Relaxed structures from a DFT study of N on O's site in amorphous In-Ga-Zn oxide (In:Ga:Zn = 3:1:1)

They can include metastable forms and reference structures, such as a clean host or a free molecule. Learned potentials proposed many of the starting structures, and made any amorphous part.

A periodic cell (Ga14In42NO97Zn14, charge -1), relaxed in HSE06:
168
Lattice="13.011 0 0 0 13.011 0 0 0 13.011" pbc="T T T"
Zn 1.104 8.124 0.116
O 5.092 9.768 0.142
O 12.603 9.322 0.449
In 6.167 0.816 0.469
In 1.285 2.846 0.537
O 2.57 4.629 0.731
Ga 3.59 10.79 0.833
In 8.81 11.316 0.762
O 12.568 0.061 0.893
In 11.199 3.454 0.898
Zn 6.539 8.659 0.903
In 4.337 3.462 1.07
O 6.217 5.071 1.105
In 0.191 11.214 1.195
In 7.623 3.475 1.336
Zn 10.82 8.899 1.313
O 9.454 4.602 1.5
O 2.187 11.825 1.503
O 10.082 1.689 1.589
O 10.662 10.89 1.6
O 4.848 12.325 1.575
O 7.983 9.603 1.731
O 7.684 12.819 1.716
O 5.877 2.345 1.833
O 1.413 7.533 1.928
N 12.842 2.809 2.04
O 2.754 2.192 2.062
Zn 11.838 1.029 2.328
In 2.243 5.798 2.455
O 5.822 7.703 2.529
O 3.416 9.665 2.511
In 3.187 0.232 2.663
Ga 5.779 5.883 2.73
O 4.123 4.996 2.91
Zn 8.921 1.181 2.994
O 10.427 8.707 3.245
O 0.071 10.465 3.155
In 6.301 12.238 3.24
O 8 3.139 3.315
In 1.631 9.042 3.444
Ga 4.835 9.004 3.397
In 1.18 2.616 3.693
In 8.238 8.916 3.698
In 10.93 10.786 3.679
In 9.672 4.331 3.9
O 11.502 5.315 3.91
O 6.091 10.273 3.897
O 1.556 4.622 3.953
O 8.82 6.498 4.015
O 11.767 12.851 3.951
Zn 10.707 7.068 4.134
O 4.701 0.245 4.156
O 1.688 0.488 4.253
O 8.948 10.829 4.312
O 7.772 0.333 4.426
O 6.122 5.359 4.449
O 9.991 2.226 4.543
O 1.64 7.319 4.677
In 0.508 11.848 4.866
In 4.364 4.303 4.958
In 0.217 5.733 5.071
O 4.356 8.561 5.119
In 7.724 2.299 5.221
O 3.131 2.588 5.271
O 1.519 10.086 5.348
In 11.351 1.126 5.617
Ga 4.462 1.266 5.62
O 0.045 2.478 5.582
O 7.382 8.385 5.605
In 7.602 6.179 5.7
O 11.925 7.361 5.749
Ga 8.358 11.898 5.674
O 8.563 4.214 5.813
O 11.763 10.658 5.757
O 5.704 2.641 5.962
In 5.697 9.857 6.065
In 2.981 7.572 6.313
O 6.624 11.752 6.316
O 3.59 5.529 6.405
In 0.019 9.042 6.374
O 9.875 12.753 6.446
In 1.688 1.342 6.454
O 0.136 12.959 6.775
O 3.526 0.398 6.975
O 0.694 5.18 6.999
O 10.927 4.761 7.137
O 8.94 10.534 7.198
O 8.039 2.035 7.313
Ga 9.475 3.63 7.344
O 9.002 6.783 7.34
Ga 10.694 11.014 7.259
O 6.553 5.455 7.433
O 10.812 2.196 7.495
In 12.541 3.531 7.524
In 11.088 6.724 7.552
O 1.377 8.078 7.575
O 4.072 10.386 7.59
In 8.299 8.689 7.655
In 2.509 4.547 7.894
O 11.318 9.108 7.86
In 6.451 3.357 7.971
O 4.282 7.544 8.03
O 1.478 2.696 8.092
O 6.433 9.462 8.078
Zn 6.723 11.437 8.229
In 9.461 0.753 8.314
Ga 3.638 12.061 8.282
Ga 5.067 5.952 8.453
O 4.514 4.145 8.674
O 10.994 12.001 8.837
Zn 0.032 12.597 8.75
O 8.499 4.067 8.881
Ga 4.647 9.143 8.903
O 1.979 11.985 9.15
O 8.054 12.457 9.237
In 8.045 6.002 9.335
O 5.226 12.219 9.315
O 11.884 6.907 9.514
O 12.382 3.743 9.642
O 2.326 5.751 9.589
In 1.477 7.68 9.6
Ga 11.579 8.761 9.63
O 8.781 7.909 9.662
O 6.33 2.462 9.94
O 6.09 6.317 9.944
Zn 6.538 0.551 10.023
O 12.762 0.917 10.145
O 3.301 1.833 10.142
O 3.012 9.028 10.104
O 9.485 1.687 10.211
In 1.288 2.379 10.222
O 0.223 9.33 10.238
Zn 11.264 2.337 10.356
In 9.456 11.623 10.527
O 5.425 9.258 10.599
Ga 4.678 2.849 10.758
Zn 8.191 3.106 10.813
O 10.503 9.763 10.765
In 1.95 10.766 10.88
In 12.606 5.346 10.978
O 8.115 5.06 11.447
In 5.743 11.063 11.491
O 1.18 3.96 11.629
O 1.008 6.831 11.647
In 8.668 8.616 11.577
In 2.73 5.478 11.707
Zn 3.275 0.576 11.759
O 4.587 4.376 11.774
Ga 4.019 8.711 11.814
Zn 12.094 10.136 11.802
O 7.981 10.519 11.827
O 0.272 11.647 11.834
O 6.624 12.832 11.787
O 3.652 11.721 11.902
In 6.039 5.936 12.001
Ga 12.768 0.471 12.115
O 1.48 1.292 12.187
O 11.541 2.019 12.274
O 4.143 6.964 12.267
O 9.955 12.4 12.308
O 11.213 4.976 12.43
O 4.568 1.882 12.49
Zn 9.647 1.235 12.671
O 7.948 2.29 12.673
O 7.367 7.387 12.693
O 2.482 9.507 12.675
In 9.38 5.926 12.898
O 10.104 7.827 12.883
